Relaxed crystal structures

Ca2AgN (Cmcm), relaxed in r2SCAN:
{"group": "Cmcm", "cell": {"a": 3.55, "b": 18.456, "c": 4.921}, "sites": [["Ca", "4c", 0, 0.7169, 0.25], ["Ca", "4c", 0, 0.892, 0.25], ["Ag", "4c", 0, 0.5372, 0.25], ["N", "4c", 0, 0.3061, 0.25]]}

Sc2PbN (P63/mmc), relaxed in PBEsol:
{"group": "P6_3/mmc", "cell": {"a": 3.296, "c": 14.519}, "sites": [["Sc", "4f", "1/3", "2/3", 0.5795], ["Pb", "2c", "1/3", "2/3", 0.25], ["N", "2a", 0, 0, 0]]}

Zr2SbN (P63/mmc), relaxed in r2SCAN:
{"group": "P6_3/mmc", "cell": {"a": 3.486, "c": 13.294}, "sites": [["Zr", "4f", "1/3", "2/3", 0.586], ["Sb", "2c", "1/3", "2/3", 0.25], ["N", "2a", 0, 0, 0]]}

Sc2SnN (P-3m1), relaxed in r2SCAN:
{"group": "P-3m1", "cell": {"a": 3.269, "c": 7.393}, "sites": [["Sc", "2d", "1/3", "2/3", 0.1611], ["Sn", "1b", 0, 0, 0.5], ["N", "1a", 0, 0, 0]]}

Lu2SnN (P63/mmc), relaxed in PBEsol:
{"group": "P6_3/mmc", "cell": {"a": 3.397, "c": 14.797}, "sites": [["Lu", "4f", "1/3", "2/3", 0.5851], ["Sn", "2c", "1/3", "2/3", 0.25], ["N", "2a", 0, 0, 0]]}

Sr2AgN (Cmcm), relaxed in r2SCAN:
{"group": "Cmcm", "cell": {"a": 3.777, "b": 19.48, "c": 5.263}, "sites": [["Sr", "4c", 0, 0.7153, 0.25], ["Sr", "4c", 0, 0.8954, 0.25], ["Ag", "4c", 0, 0.5348, 0.25], ["N", "4c", 0, 0.3068, 0.25]]}

Ca2AgN (P-1), relaxed in r2SCAN:
{"group": "P-1", "cell": {"a": 6.064, "b": 6.065, "c": 9.435, "alpha": 96.2, "beta": 96.39, "gamma": 108.51}, "sites": [["Ca", "2i", 0.1705, 0.4364, 0.2142], ["Ca", "2i", 0.2356, 0.9874, 0.433], ["Ca", "2i", 0.2687, 0.5203, 0.5655], ["Ca", "2i", 0.3126, 0.0764, 0.779], ["Ag", "2i", 0.1779, 0.9303, 0.0739], ["Ag", "2i", 0.3938, 0.6411, 0.9258], ["N", "2i", 0.0266, 0.7769, 0.6108], ["N", "2i", 0.4703, 0.7217, 0.3875]]}

Ba2AgN (Cmcm), relaxed in PBEsol:
{"group": "Cmcm", "cell": {"a": 3.822, "b": 20.164, "c": 5.581}, "sites": [["Ba", "4c", 0, 0.7123, 0.25], ["Ba", "4c", 0, 0.8975, 0.25], ["Ag", "4c", 0, 0.5346, 0.25], ["N", "4c", 0, 0.3055, 0.25]]}

Ca2AgN (Cmcm), relaxed in PBEsol:
{"group": "Cmcm", "cell": {"a": 3.504, "b": 18.325, "c": 4.891}, "sites": [["Ca", "4c", 0, 0.1076, 0.25], ["Ca", "4c", 0, 0.2837, 0.25], ["Ag", "4c", 0, 0.4629, 0.25], ["N", "4c", 0, 0.6939, 0.25]]}

Ca2AgN (P21/m), relaxed in r2SCAN:
{"group": "P2_1/m", "cell": {"a": 7.082, "b": 4.928, "c": 9.409, "beta": 100.86}, "sites": [["Ca", "2e", 0.1088, 0.25, 0.4337], ["Ca", "2e", 0.6081, 0.25, 0.4339], ["Ca", "2e", 0.1958, 0.25, 0.7829], ["Ca", "2e", 0.6962, 0.25, 0.7842], ["Ag", "2e", 0.0365, 0.25, 0.0743], ["Ag", "2e", 0.501, 0.25, 0.0744], ["N", "2e", 0.9032, 0.25, 0.6119], ["N", "2e", 0.4029, 0.25, 0.612]]}

Ca2CuN (Cmcm), relaxed in r2SCAN:
{"group": "Cmcm", "cell": {"a": 3.559, "b": 18.029, "c": 4.751}, "sites": [["Ca", "4c", 0, 0.7163, 0.25], ["Ca", "4c", 0, 0.8974, 0.25], ["Cu", "4c", 0, 0.5277, 0.25], ["N", "4c", 0, 0.3087, 0.25]]}
